Relaxed structures from a DFT study of C on O's site in In2O3 (Ia-3)

They can include metastable forms and reference structures, such as a clean host or a free molecule. Learned potentials proposed many of the starting structures, and made any amorphous part.

A periodic cell (CIn64O95, charge +2), relaxed in HSE06:
160
Lattice="-10.1395 0 10.1395 -10.1395 0 -10.1395 0 -10.1395 -10.1395" pbc="T T T"
In -10.477 -10.137 -17.74
O -8.929 -9.027 -16.776
O -11.705 -8.941 -16.32
In -10.144 -7.605 -15.56
In -7.601 -9.801 -15.225
O -13.688 -8.958 -14.111
O -9.038 -8.567 -13.999
O -11.276 -6.667 -14.004
O -6.253 -9.037 -13.66
In -12.777 -7.617 -12.721
In -7.558 -7.607 -12.712
In -10.524 -5.032 -12.724
O -8.919 -6.121 -11.727
O -11.404 -9.1 -11.645
O -8.568 -8.915 -11.299
O -14.117 -8.626 -11.339
O -3.964 -8.577 -11.349
O -6.195 -6.614 -11.335
O -11.79 -6.269 -11.342
O -11.259 -3.526 -11.323
In -10.201 -7.58 -10.925
In -12.74 -9.928 -10.162
In -7.571 -5.337 -10.195
In -2.531 -9.794 -10.137
In -12.676 -4.724 -10.134
In -15.18 -7.596 -9.815
In -5.07 -7.613 -9.82
In -10.147 -2.528 -9.793
O -9.551 -6.569 -9.086
O -16.7 -8.954 -9.023
O -6.607 -8.95 -9.038
O -13.572 -6.301 -8.994
O -3.563 -6.249 -9.025
O -8.597 -3.955 -8.98
O -14.09 -3.524 -8.95
O -11.699 -1.185 -9.024
O -1.118 -8.567 -8.934
O -10.299 -8.56 -8.733
O -13.864 -9.015 -8.579
O -3.876 -9.02 -8.581
O -16.366 -6.196 -8.596
O -6.37 -6.16 -8.6
O -11.351 -3.919 -8.56
O -8.935 -1.139 -8.561
C -9.422 -7.698 -8.464
In -15.531 -10.138 -7.602
In -17.724 -7.6 -7.605
In -2.55 -7.606 -7.606
In -14.864 -5.056 -7.612
In -4.734 -5.048 -7.612
In -12.69 -2.507 -7.607
In -7.582 -2.529 -7.602
In -12.761 -7.584 -7.46
In -7.444 -7.589 -7.503
In -9.877 -4.909 -7.466
O -11.366 -6.158 -6.603
O -1.216 -6.178 -6.641
O -16.399 -3.991 -6.63
O -6.279 -3.972 -6.638
O -13.998 -1.108 -6.635
O -16.299 -8.574 -6.277
O -6.209 -8.635 -6.257
O -4.007 -6.647 -6.285
O -11.245 -1.568 -6.259
O -11.616 -8.91 -6.228
O -14.133 -6.597 -6.223
O -18.72 -6.271 -6.186
O -8.627 -6.265 -6.2
O -13.644 -3.862 -6.184
O -3.517 -3.864 -6.2
O -8.999 -3.457 -6.217
O -6.618 -1.199 -6.184
In -15.209 -2.54 -5.407
In -5.062 -2.534 -5.412
In -10.195 -7.528 -5.313
In -7.716 -9.885 -5.12
In -2.561 -5.415 -5.094
In -17.752 -4.732 -5.076
In -12.673 -0.342 -5.076
In -12.718 -5.359 -5.013
In -7.602 -4.714 -5.044
In -15.214 -7.614 -4.71
In -5.11 -7.619 -4.731
In -10.144 -2.506 -4.697
O -13.613 -8.928 -3.973
O -16.769 -6.265 -3.961
O -6.666 -6.28 -3.974
O -1.596 -3.883 -3.961
O -8.559 -1.194 -3.958
O -9.066 -8.569 -3.897
O -11.697 -3.851 -3.94
O -16.332 -3.509 -3.875
O -6.181 -3.507 -3.877
O -14.091 -1.572 -3.879
O -3.956 -1.56 -3.878
O -11.288 -6.576 -3.829
O -6.323 -9.061 -3.553
O -14.023 -6.189 -3.486
O -3.914 -6.185 -3.539
O -19.088 -3.973 -3.504
O -8.948 -3.944 -3.488
O -11.343 -1.091 -3.491
In -15.544 -5.054 -2.553
In -14.924 -0.025 -2.577
In -9.775 -0.039 -2.553
In -12.679 -7.59 -2.503
In -7.612 -7.627 -2.542
In -5.425 -5.071 -2.539
In -10.474 -5.038 -2.484
In -17.748 -2.533 -2.531
In -12.683 -2.544 -2.54
In -7.593 -2.536 -2.528
In -2.547 -2.534 -2.531
In -4.714 -0.008 -2.541
O -11.337 -9.011 -1.555
O -8.942 -6.198 -1.567
O -14.015 -3.967 -1.563
O -3.873 -3.969 -1.569
O -16.415 -1.116 -1.555
O -6.262 -1.109 -1.575
O -6.172 -6.65 -1.216
O -11.259 -3.468 -1.176
O -19.164 -1.581 -1.165
O -9.014 -1.546 -1.192
O -8.572 -8.956 -1.109
O -11.703 -6.249 -1.08
O -6.633 -3.881 -1.119
O -16.766 -3.844 -1.127
O -13.678 -1.241 -1.137
O -3.5 -1.196 -1.113
In -5.061 -2.545 -0.359
In -10.135 -7.603 -0.329
In -15.215 -2.541 -0.344
In -7.602 -5.425 -0.009
In -12.677 -4.712 0.015
In -17.737 -0.342 0.01
In -7.584 -0.34 -0.012
In -10.137 -2.496 0.363
O -8.579 -3.897 1.105
O -9.003 -6.649 1.202
O -14.091 -3.479 1.196
O -16.314 -1.568 1.199
O -6.149 -1.582 1.177
O -11.622 -1.066 1.189
O -11.337 -3.914 1.571
O -8.861 -1.163 1.557
In -9.802 -5.065 2.532
In -7.555 -2.593 2.511
In -12.67 -2.49 2.521
In -5.392 -0.046 2.508
In -10.084 -0.166 2.96
O -14.005 -1.083 3.503
O -9.022 -3.499 3.874
O -11.301 -1.626 3.943
O -6.603 -1.236 3.939
In -12.668 -0.338 5.081
In -10.137 -2.562 5.444
O -8.593 -1.225 6.25
O -11.342 -1.121 6.656
In -9.812 -0.014 7.636

A periodic cell (CIn64O95, charge +2), relaxed in DD-r2SCAN (23.2% exact exchange):
160
Lattice="-10.079 0 10.079 -10.079 0 -10.079 0 -10.079 -10.079" pbc="T T T"
In -10.415 -10.077 -17.633
O -8.874 -8.976 -16.675
O -11.637 -8.886 -16.219
In -10.084 -7.559 -15.466
In -7.555 -9.743 -15.133
O -13.608 -8.906 -14.03
O -8.987 -8.516 -13.909
O -11.206 -6.629 -13.917
O -6.218 -8.986 -13.577
In -12.701 -7.575 -12.645
In -7.514 -7.563 -12.633
In -10.46 -5.004 -12.647
O -8.867 -6.085 -11.655
O -11.337 -9.048 -11.579
O -14.036 -8.576 -11.273
O -3.945 -8.526 -11.281
O -6.158 -6.576 -11.267
O -11.721 -6.234 -11.271
O -11.188 -3.505 -11.258
O -8.519 -8.859 -11.221
In -10.143 -7.537 -10.854
In -12.663 -9.868 -10.1
In -2.517 -9.736 -10.076
In -7.532 -5.308 -10.132
In -12.601 -4.698 -10.075
In -15.089 -7.551 -9.756
In -5.041 -7.567 -9.759
In -10.087 -2.515 -9.734
O -16.603 -8.899 -8.971
O -6.573 -8.892 -8.982
O -9.496 -6.523 -9.026
O -3.541 -6.214 -8.973
O -11.631 -1.181 -8.972
O -1.11 -8.516 -8.878
O -13.488 -6.267 -8.943
O -8.547 -3.927 -8.927
O -14.01 -3.504 -8.895
O -10.285 -8.495 -8.677
O -13.784 -8.965 -8.526
O -3.853 -8.969 -8.528
O -16.27 -6.156 -8.544
O -6.335 -6.121 -8.546
O -11.287 -3.901 -8.51
O -8.88 -1.13 -8.507
C -9.387 -7.656 -8.41
In -15.437 -10.077 -7.557
In -17.618 -7.555 -7.559
In -2.535 -7.561 -7.559
In -14.773 -5.03 -7.565
In -4.707 -5.018 -7.567
In -12.615 -2.493 -7.563
In -7.537 -2.514 -7.555
In -7.402 -7.547 -7.457
In -12.675 -7.545 -7.422
In -9.819 -4.882 -7.423
O -11.296 -6.124 -6.564
O -1.21 -6.139 -6.6
O -16.301 -3.972 -6.59
O -6.243 -3.952 -6.598
O -13.913 -1.101 -6.595
O -11.551 -8.857 -6.182
O -6.167 -8.586 -6.221
O -16.198 -8.522 -6.24
O -14.045 -6.562 -6.189
O -3.988 -6.608 -6.249
O -8.573 -6.234 -6.165
O -3.494 -3.839 -6.161
O -8.946 -3.438 -6.18
O -11.175 -1.561 -6.224
O -18.608 -6.235 -6.146
O -13.56 -3.839 -6.146
O -6.578 -1.193 -6.144
In -15.118 -2.527 -5.374
In -5.031 -2.519 -5.379
In -10.132 -7.487 -5.278
In -7.683 -9.825 -5.1
In -2.547 -5.383 -5.063
In -12.641 -5.331 -4.984
In -17.645 -4.704 -5.045
In -7.556 -4.688 -5.015
In -12.598 -0.342 -5.045
In -15.121 -7.568 -4.682
In -5.081 -7.577 -4.703
In -10.084 -2.493 -4.668
O -6.628 -6.246 -3.953
O -13.532 -8.874 -3.949
O -9.018 -8.514 -3.859
O -16.67 -6.23 -3.939
O -1.587 -3.858 -3.94
O -11.627 -3.828 -3.919
O -6.141 -3.486 -3.852
O -14.01 -1.566 -3.853
O -3.933 -1.552 -3.852
O -8.508 -1.189 -3.936
O -11.218 -6.537 -3.804
O -16.231 -3.488 -3.848
O -6.291 -9.013 -3.533
O -13.938 -6.151 -3.464
O -3.889 -6.148 -3.518
O -18.971 -3.953 -3.481
O -8.892 -3.926 -3.467
O -11.278 -1.083 -3.47
In -14.838 -0.027 -2.562
In -7.566 -7.585 -2.525
In -12.603 -7.545 -2.487
In -15.452 -5.026 -2.535
In -10.411 -5.009 -2.468
In -5.392 -5.042 -2.525
In -17.641 -2.518 -2.515
In -12.608 -2.53 -2.524
In -7.548 -2.521 -2.513
In -2.531 -2.52 -2.516
In -9.719 -0.039 -2.536
In -4.686 -0.009 -2.526
O -8.886 -6.159 -1.556
O -13.93 -3.948 -1.551
O -3.848 -3.949 -1.561
O -6.226 -1.1 -1.566
O -11.272 -8.96 -1.545
O -16.319 -1.108 -1.543
O -6.132 -6.612 -1.21
O -11.189 -3.446 -1.169
O -19.052 -1.572 -1.159
O -8.964 -1.539 -1.188
O -8.521 -8.901 -1.095
O -11.633 -6.214 -1.07
O -6.593 -3.857 -1.109
O -16.668 -3.822 -1.115
O -13.596 -1.236 -1.128
O -3.478 -1.192 -1.102
In -5.031 -2.53 -0.357
In -10.074 -7.559 -0.325
In -15.125 -2.527 -0.34
In -7.556 -5.392 -0.008
In -12.6 -4.684 0.017
In -17.631 -0.34 0.014
In -7.54 -0.338 -0.011
In -10.078 -2.478 0.363
O -8.527 -3.871 1.095
O -8.953 -6.608 1.198
O -14.009 -3.457 1.193
O -16.213 -1.559 1.197
O -6.111 -1.571 1.172
O -11.554 -1.062 1.18
O -8.809 -1.15 1.546
O -11.271 -3.894 1.564
In -9.744 -5.035 2.517
In -7.509 -2.578 2.495
In -12.591 -2.472 2.508
In -5.36 -0.046 2.497
In -10.005 -0.153 2.958
O -13.919 -1.074 3.484
O -8.969 -3.475 3.849
O -11.226 -1.613 3.916
O -6.564 -1.234 3.92
In -12.59 -0.336 5.05
In -10.076 -2.547 5.412
O -8.54 -1.22 6.213
O -11.275 -1.111 6.618
In -9.752 -0.014 7.593

A periodic cell (CIn64O95, charge +2), relaxed in r2SCAN:
160
Lattice="-10.1569 0 10.1569 -10.1569 0 -10.1569 0 -10.1569 -10.1569" pbc="T T T"
In -10.495 -10.154 -17.77
O -8.945 -9.043 -16.806
O -11.727 -8.956 -16.347
In -10.161 -7.618 -15.587
In -7.614 -9.817 -15.249
O -13.709 -8.976 -14.134
O -9.055 -8.58 -14.02
O -11.294 -6.681 -14.027
O -6.264 -9.053 -13.681
In -12.796 -7.633 -12.742
In -7.572 -7.619 -12.732
In -10.541 -5.042 -12.745
O -11.425 -9.122 -11.671
O -8.933 -6.13 -11.75
O -14.141 -8.64 -11.355
O -3.973 -8.59 -11.368
O -6.206 -6.627 -11.352
O -11.814 -6.279 -11.359
O -8.582 -8.929 -11.31
O -11.276 -3.53 -11.343
In -10.221 -7.593 -10.945
In -12.762 -9.935 -10.176
In -2.536 -9.812 -10.154
In -7.588 -5.35 -10.208
In -12.698 -4.731 -10.151
In -15.208 -7.607 -9.829
In -5.08 -7.626 -9.834
In -10.164 -2.533 -9.809
O -9.554 -6.571 -9.102
O -16.733 -8.966 -9.041
O -6.628 -8.959 -9.045
O -13.594 -6.312 -9.012
O -3.566 -6.262 -9.041
O -8.611 -3.956 -8.994
O -14.116 -3.527 -8.963
O -11.721 -1.189 -9.04
O -1.12 -8.581 -8.949
O -10.35 -8.557 -8.769
O -13.893 -9.034 -8.589
O -3.885 -9.038 -8.594
O -16.397 -6.202 -8.607
O -6.38 -6.172 -8.61
O -11.373 -3.93 -8.574
O -8.95 -1.137 -8.575
C -9.452 -7.709 -8.477
In -15.56 -10.155 -7.614
In -17.755 -7.613 -7.617
In -2.554 -7.62 -7.618
In -14.888 -5.065 -7.623
In -4.749 -5.064 -7.622
In -12.711 -2.512 -7.62
In -7.595 -2.532 -7.615
In -12.778 -7.598 -7.481
In -7.462 -7.601 -7.51
In -9.892 -4.914 -7.478
O -1.219 -6.186 -6.654
O -11.381 -6.178 -6.62
O -16.425 -3.997 -6.638
O -6.293 -3.98 -6.649
O -14.026 -1.111 -6.643
O -6.22 -8.655 -6.26
O -16.326 -8.587 -6.287
O -4.016 -6.664 -6.296
O -11.264 -1.573 -6.27
O -11.627 -8.945 -6.25
O -14.154 -6.611 -6.235
O -18.751 -6.282 -6.195
O -8.635 -6.272 -6.213
O -13.662 -3.87 -6.193
O -3.528 -3.877 -6.205
O -9.012 -3.458 -6.226
O -6.633 -1.2 -6.193
In -15.233 -2.547 -5.414
In -5.076 -2.539 -5.418
In -10.205 -7.547 -5.33
In -7.697 -9.9 -5.1
In -2.566 -5.427 -5.1
In -17.782 -4.741 -5.083
In -7.615 -4.722 -5.051
In -12.693 -0.344 -5.083
In -12.736 -5.374 -5.022
In -15.239 -7.626 -4.718
In -5.114 -7.631 -4.735
In -10.161 -2.51 -4.703
O -13.633 -8.942 -3.982
O -16.798 -6.275 -3.968
O -6.679 -6.294 -3.98
O -1.601 -3.89 -3.969
O -8.571 -1.196 -3.962
O -9.071 -8.595 -3.916
O -11.716 -3.862 -3.946
O -16.358 -3.513 -3.878
O -6.191 -3.513 -3.88
O -14.114 -1.578 -3.88
O -3.967 -1.566 -3.881
O -11.301 -6.596 -3.839
O -6.325 -9.077 -3.545
O -14.045 -6.2 -3.489
O -3.919 -6.196 -3.542
O -19.118 -3.982 -3.508
O -8.962 -3.952 -3.491
O -11.363 -1.094 -3.494
In -15.571 -5.064 -2.555
In -14.941 -0.029 -2.573
In -9.792 -0.038 -2.556
In -12.699 -7.604 -2.508
In -7.624 -7.638 -2.542
In -10.492 -5.05 -2.491
In -5.434 -5.079 -2.542
In -12.703 -2.551 -2.544
In -17.778 -2.54 -2.533
In -7.606 -2.54 -2.531
In -2.551 -2.541 -2.533
In -4.723 -0.007 -2.544
O -11.356 -9.028 -1.56
O -8.956 -6.208 -1.571
O -14.039 -3.975 -1.564
O -3.879 -3.978 -1.571
O -16.44 -1.119 -1.558
O -6.273 -1.108 -1.577
O -6.181 -6.662 -1.217
O -11.277 -3.472 -1.176
O -19.196 -1.585 -1.17
O -9.03 -1.549 -1.189
O -8.586 -8.971 -1.112
O -11.723 -6.261 -1.083
O -16.796 -3.853 -1.126
O -6.646 -3.886 -1.116
O -13.69 -1.248 -1.127
O -3.505 -1.2 -1.112
In -5.07 -2.548 -0.357
In -10.152 -7.617 -0.328
In -15.243 -2.547 -0.343
In -7.614 -5.433 -0.007
In -12.699 -4.723 0.015
In -17.767 -0.341 0.011
In -7.594 -0.336 -0.012
In -10.147 -2.51 0.36
O -8.593 -3.898 1.106
O -9.021 -6.657 1.205
O -14.12 -3.489 1.201
O -16.34 -1.571 1.203
O -6.162 -1.584 1.181
O -11.629 -1.047 1.217
O -11.358 -3.916 1.575
O -8.871 -1.151 1.571
In -9.82 -5.073 2.538
In -7.568 -2.596 2.52
In -12.707 -2.512 2.533
In -5.402 -0.045 2.515
In -10.21 -0.192 2.878
O -14.031 -1.088 3.509
O -9.039 -3.501 3.878
O -11.338 -1.651 3.956
O -6.623 -1.235 3.951
In -12.694 -0.344 5.096
In -10.154 -2.569 5.454
O -8.606 -1.228 6.255
O -11.361 -1.124 6.669
In -9.83 -0.016 7.65
